Relaxed structures from a DFT study of Cp adsorbed on Rh(111) precovered with 4.0 CO per nm²

They can include metastable forms and reference structures, such as a clean host or a free molecule. Learned potentials proposed many of the starting structures, and made any amorphous part.

A slab (C9H5O4Rh64), relaxed in rev-vdW-DF2 with the first 32 atoms held:
82
Lattice="10.7803 0 0 -5.3901 9.336 0 0 0 22.5" pbc="T T F"
Rh 0 1.556 6
Rh 2.695 1.556 6
Rh 5.39 1.556 6
Rh 8.085 1.556 6
Rh -1.347 3.89 6
Rh 1.347 3.89 6
Rh 4.043 3.89 6
Rh 6.738 3.89 6
Rh -2.695 6.224 6
Rh 0 6.224 6
Rh 2.695 6.224 6
Rh 5.39 6.224 6
Rh -4.043 8.558 6
Rh -1.348 8.558 6
Rh 1.348 8.558 6
Rh 4.043 8.558 6
Rh 1.347 0.778 8.2
Rh 4.043 0.778 8.2
Rh 6.738 0.778 8.2
Rh 9.433 0.778 8.2
Rh 0 3.112 8.2
Rh 2.695 3.112 8.2
Rh 5.39 3.112 8.2
Rh 8.085 3.112 8.2
Rh -1.347 5.446 8.2
Rh 1.347 5.446 8.2
Rh 4.043 5.446 8.2
Rh 6.738 5.446 8.2
Rh -2.695 7.78 8.2
Rh 0 7.78 8.2
Rh 2.695 7.78 8.2
Rh 5.39 7.78 8.2
Rh 2.68 0.005 10.373
Rh 5.382 0.005 10.373
Rh 8.09 0.006 10.363
Rh 10.774 0.005 10.377
Rh 1.344 2.324 10.372
Rh 4.027 2.331 10.374
Rh 6.747 2.329 10.37
Rh 9.435 2.327 10.373
Rh -0.003 4.675 10.357
Rh 2.688 4.671 10.369
Rh 5.386 4.68 10.371
Rh 8.078 4.671 10.372
Rh -1.341 6.999 10.36
Rh 1.34 7.002 10.361
Rh 4.05 7.006 10.365
Rh 6.729 7.012 10.376
Rh 2.659 1.549 12.498
Rh 8.098 1.551 12.5
Rh -0.006 6.23 12.503
Rh 5.379 6.256 12.498
Rh -1.339 3.89 12.598
Rh 1.319 3.896 12.582
Rh -2.696 6.246 12.59
Rh 2.684 6.248 12.597
Rh -1.366 8.548 12.583
Rh 1.356 8.557 12.603
Rh 4.015 8.554 12.59
Rh -0.017 1.575 12.689
Rh 5.386 1.577 12.663
Rh 4.041 3.893 12.679
Rh 6.72 3.886 12.665
Rh -4.039 8.549 12.686
C -2.67 4.695 13.983
C 2.659 4.691 13.991
C -0.007 9.306 13.982
C 5.36 3.123 14.121
C 4.496 8.837 14.64
C 10.069 0.966 14.703
C 0.694 1.264 14.739
C 5.854 8.254 14.697
C -3.96 9.318 14.736
H 9.296 1.638 15.082
H 6.044 7.248 15.076
H 1.118 2.18 15.154
O 2.532 4.727 15.174
O -2.584 4.754 15.169
H 3.672 8.362 15.184
H -2.955 9.221 15.152
O -0.046 9.197 15.167
O 5.372 3.118 15.302

A slab (C9H5O4Rh64), relaxed in rev-vdW-DF2 with the first 32 atoms held:
82
Lattice="10.7803 0 0 -5.3901 9.336 0 0 0 22.5" pbc="T T F"
Rh 0 1.556 6
Rh 2.695 1.556 6
Rh 5.39 1.556 6
Rh 8.085 1.556 6
Rh -1.347 3.89 6
Rh 1.347 3.89 6
Rh 4.043 3.89 6
Rh 6.738 3.89 6
Rh -2.695 6.224 6
Rh 0 6.224 6
Rh 2.695 6.224 6
Rh 5.39 6.224 6
Rh -4.043 8.558 6
Rh -1.348 8.558 6
Rh 1.348 8.558 6
Rh 4.043 8.558 6
Rh 1.347 0.778 8.2
Rh 4.043 0.778 8.2
Rh 6.738 0.778 8.2
Rh 9.433 0.778 8.2
Rh 0 3.112 8.2
Rh 2.695 3.112 8.2
Rh 5.39 3.112 8.2
Rh 8.085 3.112 8.2
Rh -1.347 5.446 8.2
Rh 1.347 5.446 8.2
Rh 4.043 5.446 8.2
Rh 6.738 5.446 8.2
Rh -2.695 7.78 8.2
Rh 0 7.78 8.2
Rh 2.695 7.78 8.2
Rh 5.39 7.78 8.2
Rh 2.688 0.004 10.368
Rh 8.084 0.004 10.381
Rh 1.335 2.332 10.364
Rh 4.047 2.324 10.367
Rh 6.735 2.327 10.377
Rh 9.425 2.337 10.368
Rh -2.697 4.68 10.372
Rh -0.006 4.671 10.363
Rh 2.699 4.68 10.354
Rh 5.386 4.668 10.367
Rh -4.03 6.998 10.371
Rh -1.35 7.005 10.362
Rh 1.345 7.024 10.375
Rh 4.039 7.014 10.373
Rh 0.004 9.334 10.38
Rh 5.391 9.321 10.376
Rh 5.382 1.563 12.518
Rh -1.368 3.901 12.519
Rh 0.008 6.232 12.514
Rh 2.658 6.218 12.5
Rh -4.075 8.528 12.518
Rh -0.009 1.569 12.566
Rh 8.09 1.574 12.601
Rh 1.346 3.919 12.594
Rh 4.03 3.91 12.585
Rh 6.758 3.88 12.598
Rh 5.39 6.251 12.58
Rh -1.356 8.573 12.612
Rh 2.694 1.57 12.705
Rh -2.665 6.235 12.693
Rh 1.345 8.562 12.7
Rh 4.056 8.559 12.682
C 5.374 4.66 13.93
C 1.288 2.405 13.996
C 3.553 0.47 14.132
C -2.489 6.316 14.52
C 6.943 0.126 14.716
C 9.301 0.101 14.71
C 8.13 1 14.652
C 1.978 8.09 14.739
C 3.456 8.075 14.733
H 10.268 0.427 15.094
H 5.988 0.468 15.113
O 5.375 4.703 15.124
H 4.033 7.239 15.132
H 8.14 1.952 15.194
O 1.135 2.439 15.177
H 1.388 7.27 15.151
O 3.65 0.425 15.309
O -2.379 6.363 15.669

A slab (C9H5O4Rh64), relaxed in rev-vdW-DF2 with the first 32 atoms held:
82
Lattice="10.7803 0 0 -5.3901 9.336 0 0 0 22.5" pbc="T T F"
Rh 0 1.556 6
Rh 2.695 1.556 6
Rh 5.39 1.556 6
Rh 8.085 1.556 6
Rh -1.347 3.89 6
Rh 1.347 3.89 6
Rh 4.043 3.89 6
Rh 6.738 3.89 6
Rh -2.695 6.224 6
Rh 0 6.224 6
Rh 2.695 6.224 6
Rh 5.39 6.224 6
Rh -4.043 8.558 6
Rh -1.348 8.558 6
Rh 1.348 8.558 6
Rh 4.043 8.558 6
Rh 1.347 0.778 8.2
Rh 4.043 0.778 8.2
Rh 6.738 0.778 8.2
Rh 9.433 0.778 8.2
Rh 0 3.112 8.2
Rh 2.695 3.112 8.2
Rh 5.39 3.112 8.2
Rh 8.085 3.112 8.2
Rh -1.347 5.446 8.2
Rh 1.347 5.446 8.2
Rh 4.043 5.446 8.2
Rh 6.738 5.446 8.2
Rh -2.695 7.78 8.2
Rh 0 7.78 8.2
Rh 2.695 7.78 8.2
Rh 5.39 7.78 8.2
Rh 2.686 0 10.37
Rh 5.384 0.003 10.364
Rh 8.074 0.02 10.377
Rh 1.333 2.337 10.365
Rh 4.039 2.331 10.365
Rh 6.741 2.343 10.387
Rh 9.424 2.342 10.379
Rh -0.022 4.659 10.376
Rh 2.704 4.664 10.355
Rh 5.399 4.655 10.377
Rh 8.087 4.662 10.382
Rh -4.046 7.013 10.351
Rh -1.359 7.001 10.368
Rh 1.343 7.014 10.352
Rh 4.035 7.007 10.365
Rh -5.383 9.333 10.352
Rh 4.033 3.913 12.499
Rh -4.085 8.548 12.499
Rh 1.356 8.559 12.5
Rh -0.003 1.535 12.585
Rh 5.355 1.543 12.573
Rh -1.378 3.881 12.578
Rh 1.342 3.919 12.587
Rh -2.725 6.249 12.58
Rh 0.018 6.219 12.589
Rh 2.657 6.215 12.597
Rh 5.395 6.216 12.6
Rh 4.029 8.579 12.593
Rh 8.072 1.533 12.677
Rh 2.688 1.56 12.681
Rh 6.699 3.907 12.675
Rh -1.352 8.569 12.671
C 4.046 7.006 13.943
C 1.335 2.352 13.995
C -1.34 6.995 13.986
C 4.017 0.778 14.077
C -1.878 3.595 14.637
C 7.32 1.834 14.729
C 8.722 2.133 14.708
C 6.583 3.115 14.728
C 7.548 4.175 14.706
H 6.894 0.917 15.138
H 9.493 1.466 15.094
H 5.577 3.207 15.138
H 7.359 5.178 15.09
O 4.036 7.013 15.135
O 1.202 2.428 15.175
H -1.041 4.076 15.153
O -1.35 6.849 15.168
O 4.152 0.852 15.253

A slab (C9H5O4Rh64), relaxed in rev-vdW-DF2 with the first 32 atoms held:
82
Lattice="10.7803 0 0 -5.3901 9.336 0 0 0 22.5" pbc="T T F"
Rh 0 1.556 6
Rh 2.695 1.556 6
Rh 5.39 1.556 6
Rh 8.085 1.556 6
Rh -1.347 3.89 6
Rh 1.347 3.89 6
Rh 4.043 3.89 6
Rh 6.738 3.89 6
Rh -2.695 6.224 6
Rh 0 6.224 6
Rh 2.695 6.224 6
Rh 5.39 6.224 6
Rh -4.043 8.558 6
Rh -1.348 8.558 6
Rh 1.348 8.558 6
Rh 4.043 8.558 6
Rh 1.347 0.778 8.2
Rh 4.043 0.778 8.2
Rh 6.738 0.778 8.2
Rh 9.433 0.778 8.2
Rh 0 3.112 8.2
Rh 2.695 3.112 8.2
Rh 5.39 3.112 8.2
Rh 8.085 3.112 8.2
Rh -1.347 5.446 8.2
Rh 1.347 5.446 8.2
Rh 4.043 5.446 8.2
Rh 6.738 5.446 8.2
Rh -2.695 7.78 8.2
Rh 0 7.78 8.2
Rh 2.695 7.78 8.2
Rh 5.39 7.78 8.2
Rh 4.039 7.004 10.345
Rh 0.007 0.002 10.377
Rh 2.689 0.002 10.38
Rh 8.08 0.003 10.373
Rh -1.335 2.333 10.369
Rh 1.348 2.323 10.358
Rh 4.035 2.326 10.366
Rh 6.718 2.329 10.355
Rh -2.696 4.685 10.369
Rh -0.015 4.668 10.392
Rh 2.686 4.673 10.367
Rh 5.385 4.672 10.371
Rh -4.037 7.011 10.377
Rh -1.361 7.019 10.362
Rh 1.343 6.998 10.368
Rh -0.016 9.334 10.375
Rh 0 1.582 12.502
Rh 5.378 1.559 12.495
Rh -2.681 6.234 12.5
Rh 2.682 1.582 12.586
Rh 8.072 1.573 12.587
Rh 1.35 3.884 12.603
Rh 4.033 3.872 12.604
Rh 6.736 3.884 12.598
Rh -0.011 6.239 12.593
Rh 2.681 6.224 12.587
Rh 5.368 6.254 12.578
Rh 4.051 8.54 12.591
Rh 1.322 8.569 12.597
Rh -1.383 3.88 12.695
Rh -4.066 8.56 12.685
Rh -1.342 8.564 12.681
C 5.38 4.671 13.941
C 2.687 9.332 13.937
C 1.372 5.462 13.977
C -1.583 3.826 14.522
C 2.661 1.037 14.639
C 1.492 0.137 14.701
C 3.851 0.163 14.693
C -3.443 8.111 14.737
C -1.965 8.127 14.736
O 8.086 0.012 15.131
H 0.518 0.461 15.074
H 4.818 0.511 15.062
O 5.396 4.716 15.134
H -4.019 7.279 15.148
H 2.653 1.991 15.179
O 1.334 5.465 15.166
H -1.369 7.315 15.155
O -1.692 3.813 15.672

A slab (C9H5O4Rh64), relaxed in rev-vdW-DF2 with the first 32 atoms held:
82
Lattice="10.7803 0 0 -5.3901 9.336 0 0 0 22.5" pbc="T T F"
Rh 0 1.556 6
Rh 2.695 1.556 6
Rh 5.39 1.556 6
Rh 8.085 1.556 6
Rh -1.347 3.89 6
Rh 1.347 3.89 6
Rh 4.043 3.89 6
Rh 6.738 3.89 6
Rh -2.695 6.224 6
Rh 0 6.224 6
Rh 2.695 6.224 6
Rh 5.39 6.224 6
Rh -4.043 8.558 6
Rh -1.348 8.558 6
Rh 1.348 8.558 6
Rh 4.043 8.558 6
Rh 1.347 0.778 8.2
Rh 4.043 0.778 8.2
Rh 6.738 0.778 8.2
Rh 9.433 0.778 8.2
Rh 0 3.112 8.2
Rh 2.695 3.112 8.2
Rh 5.39 3.112 8.2
Rh 8.085 3.112 8.2
Rh -1.347 5.446 8.2
Rh 1.347 5.446 8.2
Rh 4.043 5.446 8.2
Rh 6.738 5.446 8.2
Rh -2.695 7.78 8.2
Rh 0 7.78 8.2
Rh 2.695 7.78 8.2
Rh 5.39 7.78 8.2
Rh 4.037 2.343 10.349
Rh 0.004 9.332 10.349
Rh 8.076 0.013 10.38
Rh 1.331 2.34 10.369
Rh 6.741 2.344 10.381
Rh 9.422 2.345 10.376
Rh -0.018 4.663 10.388
Rh 2.696 4.672 10.368
Rh 5.396 4.661 10.377
Rh 8.089 4.658 10.377
Rh -1.358 6.998 10.366
Rh 1.346 7.003 10.367
Rh 4.033 7.004 10.371
Rh 6.732 7.007 10.357
Rh -5.389 9.332 10.36
Rh -2.71 9.332 10.36
Rh 5.34 1.541 12.508
Rh 4.06 3.87 12.502
Rh -4.057 8.56 12.501
Rh 1.323 8.602 12.498
Rh -0.008 1.536 12.579
Rh 2.707 1.556 12.595
Rh -1.404 3.868 12.574
Rh -2.727 6.243 12.575
Rh 5.383 6.218 12.598
Rh -1.358 8.581 12.594
Rh 4.027 8.572 12.59
Rh 8.072 1.531 12.686
Rh 1.35 3.908 12.65
Rh 6.699 3.906 12.685
Rh -0.001 6.23 12.665
Rh 2.673 6.22 12.68
C 1.36 2.298 13.976
C -1.378 7.042 13.986
C 4.063 7.023 13.996
C 1.331 5.465 14.114
C -1.88 3.59 14.644
C 7.315 1.83 14.726
C 8.718 2.127 14.714
C 6.58 3.112 14.727
C 7.546 4.173 14.713
H 6.887 0.911 15.128
H 9.487 1.458 15.104
H 5.571 3.208 15.13
H 7.357 5.176 15.098
O 1.309 2.203 15.162
H -1.043 4.07 15.163
O -1.501 7.056 15.17
O 4.168 7.096 15.178
O 1.309 5.439 15.295

A slab (C9H5O4Rh64), relaxed in rev-vdW-DF2 with the first 32 atoms held:
82
Lattice="10.7803 0 0 -5.3901 9.336 0 0 0 22.5" pbc="T T F"
Rh 0 1.556 6
Rh 2.695 1.556 6
Rh 5.39 1.556 6
Rh 8.085 1.556 6
Rh -1.347 3.89 6
Rh 1.347 3.89 6
Rh 4.043 3.89 6
Rh 6.738 3.89 6
Rh -2.695 6.224 6
Rh 0 6.224 6
Rh 2.695 6.224 6
Rh 5.39 6.224 6
Rh -4.043 8.558 6
Rh -1.348 8.558 6
Rh 1.348 8.558 6
Rh 4.043 8.558 6
Rh 1.347 0.778 8.2
Rh 4.043 0.778 8.2
Rh 6.738 0.778 8.2
Rh 9.433 0.778 8.2
Rh 0 3.112 8.2
Rh 2.695 3.112 8.2
Rh 5.39 3.112 8.2
Rh 8.085 3.112 8.2
Rh -1.347 5.446 8.2
Rh 1.347 5.446 8.2
Rh 4.043 5.446 8.2
Rh 6.738 5.446 8.2
Rh -2.695 7.78 8.2
Rh 0 7.78 8.2
Rh 2.695 7.78 8.2
Rh 5.39 7.78 8.2
Rh 2.692 0.011 10.377
Rh 5.392 0.007 10.373
Rh -1.348 2.34 10.368
Rh 1.355 2.334 10.377
Rh 4.034 2.333 10.38
Rh 6.719 2.333 10.376
Rh 0.01 4.666 10.369
Rh 2.7 4.663 10.381
Rh 5.375 4.66 10.366
Rh 8.077 4.662 10.353
Rh -4.046 7.012 10.362
Rh -1.355 7.014 10.367
Rh 1.341 7.01 10.368
Rh 4.036 7.003 10.365
Rh 2.69 9.331 10.351
Rh 5.391 9.332 10.355
Rh 6.73 3.93 12.506
Rh -4.064 8.582 12.509
Rh 1.353 8.612 12.508
Rh 0.011 1.535 12.59
Rh 8.069 1.53 12.589
Rh -1.383 3.882 12.586
Rh 1.338 3.919 12.571
Rh 4.055 3.868 12.592
Rh -2.716 6.213 12.594
Rh 5.405 6.213 12.587
Rh -1.354 8.557 12.571
Rh 4.035 8.553 12.592
Rh 2.676 1.558 12.683
Rh 5.402 1.556 12.683
Rh -0.006 6.225 12.675
Rh 2.675 6.234 12.655
C 9.428 2.318 13.938
C -1.384 6.999 13.994
C 4.071 7.015 13.99
C 1.313 5.451 14.066
C 4.023 3.328 14.647
C 3.328 1.063 14.745
C 4.804 1.089 14.741
C 2.86 2.417 14.715
C 5.218 2.464 14.703
H 2.763 0.222 15.147
H 5.402 0.273 15.148
O 9.43 2.325 15.131
H 1.891 2.735 15.104
H 6.185 2.819 15.066
H 4.002 4.285 15.179
O 1.34 5.315 15.243
O 4.168 7.032 15.175
O -1.482 7.105 15.175
